Relaxed point defects in CuIn2AsSe2 (I-4m2)

Each is one defect in a periodic cell, named by the atoms that it adds and removes. Nearby atoms may have rearranged, and its site needn't be the most stable one. Unless it was free, the lattice is the bulk crystal's, which may come from another functional.

One interstitial In atom (As9Cu9In19Se18, charge +2, atomic moments summing to 0.7 μB), loosely relaxed in r2SCAN+rVV10:
55
Lattice="-6.2835 -6.2835 -8.7253 -6.2835 6.2835 -8.7253 6.2835 -6.2835 -8.7253" pbc="T T T"
As -6.292 -4.235 -21.87
In -6.295 -6.213 -20.198
In -2.078 -6.217 -20.19
Se -4.192 -2.076 -18.978
Se -8.387 -2.087 -18.719
Se -4.19 -6.319 -18.634
Cu -4.203 -4.222 -17.58
Cu 0.006 -8.387 -17.42
Cu -4.184 -8.359 -17.336
Se -2.076 -8.377 -16.212
Se -6.37 -4.152 -16.219
Se -2.014 -4.151 -16.218
In -4.193 -2.085 -16.182
Se -10.469 -0.025 -16.23
Se -6.383 -0.034 -16.205
Se -2.022 -0.036 -16.221
In -6.253 -6.284 -14.648
In -2.118 -6.283 -14.644
In -6.512 -2.099 -14.425
In -1.868 -2.095 -14.429
As -4.188 -6.248 -13.076
As -0.001 -6.236 -13.139
As -4.19 -2.089 -13.054
As -8.374 2.045 -13.136
As -4.194 2.064 -13.077
As -8.523 -2.096 -12.909
As 0.146 -2.094 -12.916
In -0.133 -8.378 -11.703
In -4.194 4.191 -11.58
In -0.014 -4.257 -11.469
In 4.195 -4.263 -11.464
In -4.194 -4.186 -11.488
In -4.19 0.004 -11.485
Se -6.277 4.197 -9.986
Se -6.285 -4.184 -9.91
Se -2.098 -4.174 -9.911
Se 2.089 -4.123 -9.903
Se -6.28 -0.01 -9.902
Se -2.093 -0.004 -9.909
Cu -6.235 -6.293 -8.774
Cu -2.146 -6.291 -8.79
Cu 2.066 -6.218 -8.839
Cu -6.239 2.111 -8.785
Cu -2.14 2.112 -8.793
Cu -2.09 -2.09 -8.702
Se -4.184 -2.098 -7.51
Se -0.009 -2.092 -7.493
Se -4.187 2.112 -7.514
In -4.188 -4.199 -5.954
In -4.185 0.002 -5.955
In 0.024 -4.185 -5.92
In 4.155 -4.192 -5.923
In -4.186 4.182 -5.93
As -2.086 0.045 -4.412
In -1.962 -2.097 -2.973

Se in place of one Cu atom (As9Cu8In18Se19, charge +1), relaxed in r2SCAN+rVV10:
54
Lattice="-6.2835 -6.2835 -8.7253 -6.2835 6.2835 -8.7253 6.2835 -6.2835 -8.7253" pbc="T T T"
As -6.283 -4.22 -21.856
In -2.112 -6.308 -20.282
In -6.281 -2.124 -20.323
In -2.047 -2.187 -20.229
Se -4.199 -6.303 -18.69
Se -8.358 -2.17 -18.733
Se -4.21 -2.175 -18.728
Cu 0 -8.208 -17.421
Cu -4.208 -4.232 -17.448
Se 0.014 -11.964 -16.742
Se -2.112 -8.347 -16.247
Se -6.29 -4.234 -16.233
Se -2.111 -4.212 -16.248
Se -6.285 -0.065 -16.183
Se -10.013 0.037 -16.176
Se -2.539 0.035 -16.185
In -10.396 -2.137 -14.665
In -2.166 -2.132 -14.666
In -2.108 -10.414 -14.644
In -2.105 -6.277 -14.633
In -6.283 -2.181 -14.615
As 0.002 -2.015 -13.212
As -4.196 -6.376 -13.072
As 0.004 -6.287 -13.111
As -8.37 2.066 -13.092
As -4.197 2.068 -13.094
As -8.353 -2.173 -13.029
As -4.211 -2.169 -13.034
In 0.004 -4.129 -11.671
In -4.174 -0.023 -11.559
In -4.114 -4.304 -11.536
In 4.118 -4.308 -11.53
In -0.001 -0.003 -11.544
In -4.239 4.099 -11.505
Se -2.02 -4.156 -9.989
Se 2.023 -4.162 -9.984
Se -2.087 -0.017 -9.967
Se -6.284 0.057 -9.991
Se -6.28 -4.007 -9.885
Se -6.286 4.181 -9.94
Cu -1.863 -6.323 -8.955
Cu 1.866 -6.329 -8.945
Cu -2.077 -2.085 -8.727
Cu 2.074 -2.089 -8.726
Cu -6.291 2.122 -8.74
Cu -2.088 2.056 -8.729
Se -4.171 -2.061 -7.521
Se -0.002 -2.118 -7.5
Se -4.181 2.073 -7.528
In -0.001 -4.206 -5.916
In -4.176 -4.128 -5.917
In -4.17 0.01 -5.909
In 0.003 -0.026 -5.911
As -2.082 -0.094 -4.345

Se in place of one In atom (As9Cu9In17Se19, charge +1), loosely relaxed in r2SCAN+rVV10:
54
Lattice="-6.2835 -6.2835 -8.7253 -6.2835 6.2835 -8.7253 6.2835 -6.2835 -8.7253" pbc="T T T"
As -6.282 -4.289 -21.894
Se -6.286 -6.271 -20.441
In -2.096 -2.095 -20.275
In -2.041 -6.282 -20.243
In -6.286 -2.16 -20.227
Se -8.391 -2.119 -18.664
Se -4.179 -2.109 -18.669
Se -4.016 -6.282 -18.596
Cu -4.14 -4.23 -17.455
Cu -4.135 -8.332 -17.448
Cu -0.004 -4.175 -17.446
Se -6.284 -4.199 -16.256
Se -10.473 -0.003 -16.289
Se -2.098 -0.002 -16.288
Se -2.06 -8.392 -16.193
Se -2.066 -4.175 -16.193
Se -6.286 -0.005 -16.242
In -6.287 -2.108 -14.673
In -10.394 -2.041 -14.666
In -2.18 -2.044 -14.671
In -2.089 -6.285 -14.618
As -0.005 -1.981 -13.151
As -4.197 -6.285 -13.094
As -8.351 -2.084 -13.076
As -4.222 -2.086 -13.079
As -8.349 2.084 -13.081
As -4.218 2.082 -13.077
As -0.001 -6.279 -13.039
In -4.193 -4.192 -11.548
In 4.19 -4.192 -11.547
In -0.003 -4.121 -11.493
In -4.251 -0.002 -11.517
In -4.19 4.188 -11.548
Se -6.285 -4.177 -9.961
Se -6.286 4.184 -9.965
Se -2.112 -4.17 -9.939
Se 2.107 -4.165 -9.938
Se -6.288 0.006 -9.894
Se -2.275 -0.004 -9.87
Cu -2.083 -6.287 -8.758
Cu 2.078 -6.282 -8.757
Cu -6.285 -2.102 -8.726
Cu -2.148 -2.053 -8.724
Cu -2.155 2.044 -8.72
Se -4.223 -2.107 -7.472
Se -0.001 -2.094 -7.53
Se -4.229 2.111 -7.461
In -4.104 -4.242 -5.953
In 0.001 -4.189 -5.947
In 4.105 -4.243 -5.948
In -4.197 -0.003 -5.892
In -0.001 -0.005 -5.937
As -2.088 0 -4.368
Cu -0.003 0.001 -0.049

As in place of one Cu atom (As10Cu8In18Se18, charge +1, atomic moments summing to 0.5 μB), loosely relaxed in r2SCAN+rVV10:
54
Lattice="-6.2835 -6.2835 -8.7253 -6.2835 6.2835 -8.7253 6.2835 -6.2835 -8.7253" pbc="T T T"
As -6.279 -4.266 -21.958
In -6.281 -2.157 -20.415
In -2.098 -6.287 -20.241
In -10.459 -2.054 -20.221
In -2.105 -2.051 -20.221
Se -4.218 -6.283 -18.694
Se -8.305 -2.15 -18.741
Se -4.258 -2.152 -18.742
Cu -8.342 -4.208 -17.459
Cu -4.221 -4.21 -17.458
Cu 0 -8.407 -17.436
Cu 0 -4.166 -17.427
As -0.001 -0.026 -16.688
Se -2.127 -8.385 -16.26
Se -2.126 -4.201 -16.258
Se -6.281 -4.197 -16.211
Se -9.964 0 -16.193
Se -6.283 -0.001 -16.178
Se -2.604 -0.007 -16.193
In -2.106 -6.296 -14.672
In -10.379 -2.129 -14.654
In -2.195 -2.135 -14.652
In -6.285 -2.118 -14.619
As 0.001 -6.287 -13.151
As -0.003 -2.024 -13.238
As -4.187 -6.287 -13.085
As -8.346 -2.12 -13.023
As -4.227 -2.124 -13.02
As -8.337 2.123 -13.012
As -4.223 2.118 -13.013
In -0.001 -4.132 -11.693
In 0 -0.007 -11.574
In -4.183 -4.23 -11.501
In 4.181 -4.227 -11.502
In -4.187 -0.007 -11.514
Se -2.026 -4.129 -10.023
Se 2.024 -4.13 -10.023
Se -2.066 0.003 -9.968
Se -6.284 0.002 -9.914
Se -6.284 -4.289 -9.847
Se -6.284 4.29 -9.831
Cu -1.819 -6.28 -8.999
Cu 1.819 -6.282 -9
Cu -2.061 -2.076 -8.737
Cu 2.062 -2.077 -8.737
Se -4.156 -2.096 -7.536
Se 0 -2.096 -7.49
Se -4.155 2.087 -7.534
In -4.085 -4.157 -5.921
In 0.003 -4.171 -5.892
In 4.094 -4.164 -5.921
In -4.176 -0.007 -5.949
In 0.001 -0.007 -5.909
As -2.096 0.001 -4.361

Cu in place of one Se atom (As9Cu10In18Se17, charge -1), loosely relaxed in r2SCAN+rVV10:
54
Lattice="-6.2835 -6.2835 -8.7253 -6.2835 6.2835 -8.7253 6.2835 -6.2835 -8.7253" pbc="T T T"
As -6.285 -4.194 -21.776
In -2.079 -6.365 -20.243
In -6.285 -6.272 -20.204
In -6.283 -2.106 -20.221
Se -4.204 -6.325 -18.594
Se -8.371 -2.041 -18.618
Se -4.192 -2.049 -18.618
Cu -3.886 -4.184 -17.646
Cu 0 -12.534 -17.438
Cu 0 -8.398 -17.436
Cu 0.001 -4.173 -17.411
Cu -6.279 -4.221 -16.839
Se -2.075 -8.379 -16.166
Se -10.487 0.001 -16.172
Se -2.085 0.001 -16.177
Se -6.284 0.125 -16.187
Se -2.05 -4.184 -16.118
In -6.308 -2.331 -15.156
In -6.263 -6.081 -15.143
In -2.133 -6.312 -14.533
In -10.439 -2.06 -14.527
In -2.147 -2.059 -14.532
In -6.283 2.076 -14.524
As -4.333 -6.278 -13.171
As -8.233 -2.088 -13.177
As -4.354 -2.083 -13.184
As 0.003 -6.278 -13.016
As -0.011 -2.091 -13.012
As -8.389 2.081 -12.98
As -4.177 2.087 -12.98
In -8.362 -4.186 -11.627
In -4.209 -4.175 -11.626
In -4.211 -8.306 -11.54
In 4.214 -8.309 -11.546
In -4.209 -0.078 -11.52
In -0.003 -4.187 -11.449
Se -6.285 -4.181 -9.97
Se -2.16 -4.178 -9.961
Se 2.155 -4.179 -9.962
Se -6.284 0.006 -9.897
Se -2.082 -0.03 -9.868
Se -6.285 4.208 -9.913
Cu -2.387 2.109 -8.91
Cu -2.092 -6.224 -8.656
Cu 2.086 -6.227 -8.661
Cu -2.093 -2.142 -8.643
Cu 2.092 -2.148 -8.634
Se -0.002 -2.24 -7.451
Se -4.208 -2.098 -7.442
Se -4.233 2.1 -7.391
In -4.156 -4.193 -5.865
In 4.155 -4.195 -5.867
In -4.144 -0.031 -5.81
As -1.938 0.002 -4.457

Cu in place of one Se atom (As9Cu10In18Se17, charge -3), relaxed in r2SCAN+rVV10:
54
Lattice="-6.2835 -6.2835 -8.7253 -6.2835 6.2835 -8.7253 6.2835 -6.2835 -8.7253" pbc="T T T"
In -4.13 -8.315 -23.175
As -6.286 -4.142 -21.753
In -2.124 -6.509 -20.194
In -6.313 -6.156 -20.091
In -6.274 -2.283 -19.901
Se -8.536 -2.031 -18.609
Se -4.011 -1.977 -18.613
Se -4.239 -6.181 -18.496
Cu -6.244 -4.575 -17.461
Cu -3.845 -4.047 -17.456
Cu 0.003 -8.392 -17.429
Cu 0.011 -4.184 -17.419
Cu -4.207 -8.356 -17.344
Se -6.265 -0.017 -16.244
Se -2.076 -8.343 -16.144
Se -10.51 0.021 -16.132
Se -2.049 0.048 -16.13
Se -1.977 -4.163 -16.021
In -6.33 -2.73 -15.588
In -6.294 -5.93 -15.215
In -6.295 1.993 -14.618
In -2.142 -2.006 -14.451
In -2.093 -6.316 -14.439
In 2.083 -6.333 -14.446
As -8.079 -2.088 -13.332
As -4.478 -2.093 -13.333
As -4.368 -6.253 -13.217
As -8.344 1.991 -12.976
As -4.232 2.053 -12.995
As 0.004 -2.008 -12.912
As -0.003 -6.425 -12.839
In -8.348 -4.127 -11.704
In -4.218 -4.124 -11.693
In -4.266 -8.287 -11.596
In -0.003 -4.195 -11.461
In -4.216 -0.173 -11.543
Se -6.286 -4.165 -10
Se -2.185 -4.153 -9.976
Se 2.184 -4.092 -9.985
Se -6.275 0.002 -9.913
Se -6.289 4.209 -9.922
Se -2.139 0.041 -9.824
Cu -6.281 -6.235 -8.728
Cu -2.12 -6.208 -8.66
Cu 2.146 -6.144 -8.682
Cu -2.098 -2.111 -8.653
Cu -2.364 2.165 -8.721
Se -0.019 -2.196 -7.419
Se -4.208 -2.09 -7.41
Se -4.273 2.102 -7.308
In -4.129 -4.178 -5.813
In 4.131 -4.145 -5.822
As -1.929 0.013 -4.485
In -2.01 -2.046 -2.896

Cu in place of one Se atom (As9Cu10In18Se17, charge -2, atomic moments summing to 0.6 μB), relaxed in r2SCAN+rVV10:
54
Lattice="-6.2835 -6.2835 -8.7253 -6.2835 6.2835 -8.7253 6.2835 -6.2835 -8.7253" pbc="T T T"
As -6.283 -4.152 -21.782
In -10.508 -2.055 -20.296
In -2.144 -6.452 -20.178
In -6.294 -6.218 -20.19
In -6.283 -2.087 -20.192
Se -8.408 -1.991 -18.652
Se -4.152 -1.972 -18.655
Se -4.314 -6.218 -18.476
Cu -3.909 -4.046 -17.548
Cu 0.002 -8.39 -17.432
Cu 0.002 -4.182 -17.431
Cu -6.245 -4.754 -17.162
Se -2.081 -8.358 -16.161
Se -10.501 0.027 -16.167
Se -6.282 -0.044 -16.2
Se -2.065 0.034 -16.167
Se -2.036 -4.148 -16.1
In -6.34 -2.724 -15.488
In -6.277 -6.091 -15.012
In -6.288 1.936 -14.551
In -2.136 -6.288 -14.529
In -10.405 -2.031 -14.5
In -2.173 -2.023 -14.501
As -8.123 -2.071 -13.279
As -4.46 -2.085 -13.292
As -4.31 -6.266 -13.132
As 0.002 -6.255 -13.007
As -0.005 -2.043 -13
As -8.373 2.009 -12.965
As -4.197 2.023 -12.973
In -8.369 -4.103 -11.656
In -4.202 -4.107 -11.654
In -8.335 4.225 -11.582
In -4.167 -0.164 -11.487
In -0.004 -4.151 -11.445
Se -6.286 -4.16 -9.992
Se -2.16 -4.126 -9.952
Se 2.156 -4.114 -9.955
Se -6.28 0.002 -9.909
Se -6.284 4.213 -9.923
Se -2.018 0.049 -9.785
Cu -2.309 2.213 -8.793
Cu -6.282 -6.231 -8.735
Cu -2.102 -6.188 -8.654
Cu 2.103 -6.17 -8.651
Cu -2.065 -2.103 -8.599
Cu 2.059 -2.103 -8.585
Se -0.007 -2.266 -7.351
Se -4.202 -2.078 -7.432
Se -4.233 2.136 -7.39
In -4.131 -4.174 -5.847
In 4.133 -4.168 -5.848
In -4.148 -0.001 -5.81
As -1.971 0.022 -4.412

Cu in place of one As atom (As8Cu10In18Se18, charge -2), relaxed in r2SCAN+rVV10:
54
Lattice="-6.2835 -6.2835 -8.7253 -6.2835 6.2835 -8.7253 6.2835 -6.2835 -8.7253" pbc="T T T"
In -4.808 -4.227 -23.106
Cu -7.138 -4.194 -21.902
In -6.376 -5.94 -20.32
In -6.413 -2.434 -20.318
In -2.115 -6.198 -20.23
In -10.32 -2.2 -20.206
In -2.119 -2.191 -20.235
Se -4.264 -6.207 -18.701
Se -4.272 -2.158 -18.721
Se -8.373 -2.063 -18.467
Cu -4.197 -4.177 -17.391
Cu -0.011 -4.177 -17.4
Cu 0.006 -0.043 -17.426
Se -2.239 -8.15 -16.506
Se -2.244 -0.189 -16.491
Se -2.103 -4.179 -16.164
Se -6.287 -4.198 -16.123
Se -10.514 0.046 -16.119
Se -6.31 0.037 -16.104
In -1.442 -10.447 -15.556
In -2.042 -6.32 -14.61
In -6.277 -2.09 -14.553
In 2.019 -2.068 -14.555
In -2.041 -2.04 -14.614
In 2.014 -6.326 -14.545
In -5.997 2.085 -14.456
As -8.457 2.086 -13.181
As -3.552 2.077 -13.127
As -0.042 -6.412 -12.959
As -4.154 -6.343 -13.029
As -8.399 -2.061 -13.026
As -4.154 -2.054 -13.034
As -0.036 -1.951 -12.968
In -0.039 -4.18 -11.667
In -4.147 -4.199 -11.539
In 4.156 -4.191 -11.526
In -4.035 0.077 -11.482
Se -6.277 -4.181 -9.953
Se 2.027 -4.188 -9.982
Se -6.218 0.064 -9.999
Se -6.225 4.146 -10.003
Se -2.081 -4.182 -9.929
Se -2.07 -0.043 -9.758
Cu 1.847 -6.331 -8.882
Cu 1.848 -2.05 -8.877
Cu -6.263 -2.036 -8.698
Cu -2.125 -6.212 -8.64
Cu -2.129 -2.162 -8.617
Cu -2.145 2.079 -8.595
Se -4.234 -2.166 -7.372
Se -0.019 -2.14 -7.376
Se -4.237 2.084 -7.375
In 0.005 -0.018 -5.819
As -2.117 -0.037 -4.294

Cu in place of one As atom (As8Cu10In18Se18, charge -4), loosely relaxed in r2SCAN+rVV10:
54
Lattice="-6.2835 -6.2835 -8.7253 -6.2835 6.2835 -8.7253 6.2835 -6.2835 -8.7253" pbc="T T T"
Cu -6.3 -6.249 -26.119
In -4.521 -4.085 -23.079
Cu -6.781 -4.213 -22.045
In -6.39 -5.842 -20.275
In -6.462 -2.575 -20.269
In -2.109 -6.181 -20.227
In -2.139 -2.193 -20.204
Se -4.25 -6.219 -18.7
Se -4.319 -2.221 -18.727
Se -8.446 -2.04 -18.469
Cu -4.163 -4.216 -17.346
Cu -0.039 -4.167 -17.337
Se -2.299 -0.415 -16.593
Se -2.175 -8.192 -16.496
Se -2.106 -4.255 -16.055
Se -6.296 -4.192 -16.102
Se -10.509 0.093 -16.147
Se -6.35 0.057 -16.115
In -1.493 -10.665 -15.522
In -2.064 -6.446 -14.568
In 1.973 -6.352 -14.576
In -6.293 -2.06 -14.55
In -2.063 -2.059 -14.585
In 1.974 -1.977 -14.551
In -5.928 2.108 -14.456
As -8.255 2.1 -13.15
As -3.599 2.153 -13.163
As -4.187 -6.375 -12.986
As -8.424 -2.05 -13.025
As -4.188 -2 -13.004
As -0.042 -6.546 -12.933
As -0.058 -1.874 -12.93
In -0.031 -4.212 -11.785
In -4.163 -4.184 -11.56
In 4.126 -4.197 -11.537
In -4.087 0.191 -11.49
In -4.16 4.028 -11.415
Se -6.303 -4.16 -9.97
Se -2.066 -4.166 -9.987
Se 1.997 -4.206 -10
Se -6.255 0.097 -9.971
Se -6.318 4.18 -9.913
Se -2.121 0.016 -9.763
Cu 1.795 -6.352 -8.904
Cu 1.943 -2.071 -8.85
Cu -6.231 -2.016 -8.757
Cu -2.152 -6.181 -8.683
Cu -2.065 -2.132 -8.706
Cu -2.159 2.126 -8.575
Se -4.175 -2.099 -7.496
Se 0.002 -2.127 -7.415
Se -4.257 2.128 -7.325
In -0.003 -0.036 -5.814
As -2.148 -0.049 -4.306

Cu in place of one As atom (As8Cu10In18Se18, charge -1, atomic moments summing to 0.6 μB), loosely relaxed in r2SCAN+rVV10:
54
Lattice="-6.2835 -6.2835 -8.7253 -6.2835 6.2835 -8.7253 6.2835 -6.2835 -8.7253" pbc="T T T"
In -4.719 -4.202 -23.175
Cu -7.096 -4.192 -21.893
In -2.101 -6.208 -20.247
In -6.379 -5.932 -20.22
In -6.392 -2.451 -20.216
In -10.343 -2.2 -20.23
In -2.108 -2.181 -20.248
Se -4.237 -6.206 -18.69
Se -4.243 -2.159 -18.694
Se -8.398 -2.072 -18.474
Cu -4.184 -4.185 -17.37
Cu -0.009 -4.173 -17.412
Cu 0.004 -0.041 -17.441
Se -2.225 -8.173 -16.483
Se -2.233 -0.202 -16.477
Se -2.081 -4.187 -16.151
Se -6.285 -4.196 -16.136
Se -10.518 0.035 -16.133
Se -6.31 0.029 -16.12
In -1.425 -10.472 -15.562
In -2.057 -6.322 -14.598
In -6.283 -2.092 -14.565
In -2.056 -2.057 -14.596
In 2.02 -6.324 -14.54
In 2.02 -2.065 -14.548
In -6.014 2.089 -14.494
As -8.451 2.088 -13.183
As -3.571 2.084 -13.157
As -0.045 -6.458 -12.951
As -4.167 -6.336 -13.031
As -8.399 -2.067 -13.034
As -4.17 -2.056 -13.036
As -0.042 -1.92 -12.955
In -0.068 -4.188 -11.642
In -4.168 -4.196 -11.539
In 4.148 -4.191 -11.533
In -4.057 0.085 -11.508
Se -6.294 -4.183 -9.955
Se 2.013 -4.183 -9.988
Se -6.222 0.069 -10.005
Se -6.228 4.149 -10.007
Se -2.103 -4.184 -9.922
Se -2.107 -0.029 -9.755
Cu 1.881 -6.315 -8.869
Cu 1.884 -2.052 -8.867
Cu -6.272 -2.036 -8.73
Cu -2.134 -6.22 -8.646
Cu -2.133 -2.154 -8.628
Cu -2.152 2.084 -8.584
Se -4.241 -2.139 -7.405
Se -0.018 -2.127 -7.393
Se -4.254 2.087 -7.36
In 0.002 -0.011 -5.831
As -2.115 -0.033 -4.301

Cu in place of one As atom (As8Cu10In18Se18, charge -3, atomic moments summing to 0.7 μB), relaxed in r2SCAN+rVV10:
54
Lattice="-6.2835 -6.2835 -8.7253 -6.2835 6.2835 -8.7253 6.2835 -6.2835 -8.7253" pbc="T T T"
In -4.773 -4.213 -22.927
Cu -7.273 -4.181 -21.968
In -6.411 -5.845 -20.309
In -6.44 -2.523 -20.299
In -2.082 -6.178 -20.24
In -10.353 -2.209 -20.175
In -2.091 -2.209 -20.239
Se -4.254 -6.19 -18.74
Se -4.264 -2.196 -18.747
Se -8.404 -2.047 -18.445
Cu 0.009 -8.355 -17.41
Cu -4.162 -4.193 -17.375
Cu -0.016 -4.184 -17.378
Cu -0.02 -0.006 -17.394
Se -2.271 -8.153 -16.493
Se -2.294 -0.214 -16.474
Se -6.276 -4.195 -16.127
Se -2.091 -4.188 -16.111
Se -6.317 0.048 -16.128
Se -10.536 0.089 -16.094
In -1.155 -10.467 -15.728
In -2.035 -6.363 -14.602
In 1.995 -6.354 -14.555
In -6.282 -2.073 -14.567
In -2.041 -2.018 -14.599
In 1.992 -2.033 -14.559
In -5.89 2.09 -14.467
As -8.308 2.09 -13.206
As -3.538 2.094 -13.099
As -4.161 -6.36 -13.027
As -8.407 -2.046 -13.041
As -4.168 -2.023 -13.03
As -0.042 -6.472 -12.932
As -0.043 -1.897 -12.936
In -0.036 -4.185 -11.715
In -4.14 -4.191 -11.575
In 4.13 -4.19 -11.562
In -4.057 0.108 -11.457
Se -6.289 -4.184 -10.002
Se -2.084 -4.185 -9.955
Se 2.02 -4.194 -9.999
Se -6.23 0.042 -9.962
Se -6.243 4.167 -9.955
Se -2.103 -0.049 -9.733
Cu 1.837 -6.359 -8.91
Cu 1.85 -2.034 -8.905
Cu -2.164 -6.192 -8.625
Cu -2.166 -2.18 -8.618
Cu -2.146 2.086 -8.595
Se -4.249 -2.197 -7.358
Se -0.025 -2.147 -7.408
Se -4.243 2.09 -7.349
In 0.007 -0.033 -5.838
As -2.121 -0.051 -4.311

Cu in place of one In atom (As9Cu10In17Se18, charge -2), relaxed in r2SCAN+rVV10:
54
Lattice="-6.2835 -6.2835 -8.7253 -6.2835 6.2835 -8.7253 6.2835 -6.2835 -8.7253" pbc="T T T"
Cu -6.286 -6.278 -26.159
As -6.283 -4.506 -21.674
In -6.284 -2.237 -20.392
In -2.104 -10.444 -20.289
In -2.103 -2.122 -20.284
In -2.172 -6.285 -20.201
Se -4.298 -6.279 -18.734
Se -8.358 -2.108 -18.715
Se -4.21 -2.106 -18.715
Cu -4.187 -8.339 -17.493
Cu -4.19 -4.223 -17.491
Cu -0.001 -8.381 -17.438
Cu -0.002 -4.18 -17.437
Se -2.1 -8.4 -16.215
Se -6.289 -4.186 -16.245
Se -2.1 -4.169 -16.213
Se -10.451 -0.003 -16.238
Se -6.284 -0.004 -16.248
Se -2.121 -0.001 -16.239
In -2.07 -6.287 -14.655
In -1.998 -10.495 -14.592
In 2.001 -10.498 -14.588
In -6.287 -2.097 -14.647
In -1.999 -2.078 -14.59
In 1.992 -2.078 -14.589
As -4.188 -6.286 -13.094
As -0.001 -6.282 -13.063
As -8.392 -2.062 -13.105
As -4.183 -2.063 -13.104
As -8.385 2.063 -13.101
As -4.18 2.061 -13.103
As -0.004 -1.772 -12.945
In -0.003 -4.044 -11.668
In -4.185 -4.164 -11.563
In -4.181 4.16 -11.56
In -4.117 -0.003 -11.475
Cu -0.007 0.001 -11.37
Se -6.286 -4.186 -9.972
Se -2.079 -4.173 -9.995
Se 2.075 -4.166 -9.994
Se -6.286 0.004 -9.952
Se -1.994 -0.003 -10.003
Se -6.283 4.199 -9.97
Cu -2.088 -6.282 -8.786
Cu 2.084 -6.278 -8.789
Cu -2.112 -2.064 -8.764
Cu -2.111 2.059 -8.769
Se -4.188 -2.118 -7.482
Se -0.004 -2.103 -7.516
Se -4.189 2.113 -7.484
In 0.001 -4.197 -5.921
In -4.212 -0.003 -5.925
In 0.001 -0.003 -5.937
As -2.094 -0.001 -4.368

In in place of one Se atom (As9Cu9In19Se17, charge +1), relaxed in r2SCAN+rVV10:
54
Lattice="-6.2835 -6.2835 -8.7253 -6.2835 6.2835 -8.7253 6.2835 -6.2835 -8.7253" pbc="T T T"
As -6.285 -4.202 -21.82
In -6.285 -2.101 -20.301
In -2.075 -6.354 -20.227
In -2.073 -2.091 -20.249
Se -4.228 -6.372 -18.631
Se -8.347 -2.045 -18.647
Se -4.222 -2.043 -18.646
Cu -3.867 -4.203 -17.769
Cu 0.001 -4.187 -17.415
In -6.286 -4.244 -16.517
Se -2.078 -8.409 -16.214
Se -2.084 -4.202 -16.17
Se -10.48 -0.008 -16.222
Se -2.08 -0.008 -16.223
Se -6.279 0.18 -16.247
In -6.292 -1.993 -14.862
In -2.11 -6.344 -14.606
In -10.449 -2.066 -14.603
In -2.117 -2.065 -14.601
In -6.289 2.041 -14.467
As -4.255 -6.336 -13.138
As 0.005 -6.273 -13.082
As -8.306 -2.093 -13.137
As -4.265 -2.096 -13.143
As 0.001 -2.123 -13.08
As -8.423 2.056 -12.999
As -4.151 2.056 -13.003
In -8.332 -4.216 -11.621
In -4.233 -4.214 -11.621
In 0.002 -0.016 -11.569
In 0.004 -4.199 -11.505
In -4.215 -0.071 -11.509
In -4.213 4.19 -11.523
Se -6.282 -4.2 -9.977
Se -2.15 -4.208 -10.01
Se 2.155 -4.198 -10.005
Se -2.057 -0.09 -9.911
Se -6.283 -0.008 -9.896
Se -6.285 4.188 -9.916
Cu -2.408 2.073 -9.045
Cu -6.279 -6.269 -8.736
Cu -2.099 -6.235 -8.691
Cu 2.108 -6.229 -8.694
Cu -2.099 -2.186 -8.681
Cu 2.104 -2.179 -8.667
Cu -6.282 -2.134 -8.733
Se -0.001 -2.363 -7.513
Se -4.199 -2.128 -7.495
Se -4.195 2.08 -7.448
In 0.01 -0.198 -6.125
In -4.175 -4.211 -5.912
In 4.171 -4.213 -5.911
In -4.165 -0.063 -5.886
As -2.021 -0.052 -4.417

In in place of one Se atom (As9Cu9In19Se17, charge -1), relaxed in r2SCAN+rVV10:
54
Lattice="-6.2835 -6.2835 -8.7253 -6.2835 6.2835 -8.7253 6.2835 -6.2835 -8.7253" pbc="T T T"
As -6.283 -4.185 -21.757
In -6.288 -6.24 -20.159
In -6.284 -2.132 -20.157
Se -4.099 -6.337 -18.673
Se -8.474 -2.026 -18.675
Se -4.09 -2.004 -18.677
Cu -3.68 -4.168 -17.798
Cu -0.001 -12.531 -17.42
Cu 0 -8.39 -17.416
Cu 0 -4.179 -17.426
Cu -8.386 0.024 -17.356
Cu -4.184 0.049 -17.359
In -6.282 -4.208 -17.188
Se -2.074 -8.376 -16.15
Se -10.495 -0.003 -16.151
Se -6.284 -0.004 -16.178
Se -2.075 0.003 -16.153
Se -2.03 -4.189 -16.106
In -6.296 -2.413 -14.964
In -6.273 -5.973 -14.945
In -2.116 -6.318 -14.516
In -10.451 -2.065 -14.518
In -2.117 -2.06 -14.521
As -4.3 -6.251 -13.129
As -8.263 -2.138 -13.139
As -4.311 -2.133 -13.149
As 0 -6.299 -12.972
As -0.002 -2.072 -12.975
As -8.334 2.079 -13.043
As -4.233 2.092 -13.043
In -8.301 -0.082 -11.576
In -4.272 -0.075 -11.587
In -4.179 -4.185 -11.546
In 4.176 -4.196 -11.544
In -0.002 -4.185 -11.434
Se -2.194 -0.078 -9.951
Se -6.284 -4.176 -9.941
Se -2.129 -4.19 -9.898
Se 2.124 -4.165 -9.897
Se -6.282 -0.004 -9.907
Se -6.289 4.216 -9.907
Cu -2.598 2.087 -9.067
Cu -2.098 -2.128 -8.624
Cu 2.095 -2.102 -8.619
Se -4.211 -2.1 -7.426
Se -0.003 -2.09 -7.442
Se -4.254 2.092 -7.381
In 0.001 -4.195 -5.953
In -4.157 -4.195 -5.839
In 4.158 -4.19 -5.839
In -4.169 -0.039 -5.794
As -1.981 0.03 -4.412
In -2.016 -2.039 -2.864
In 2.014 -2.032 -2.852
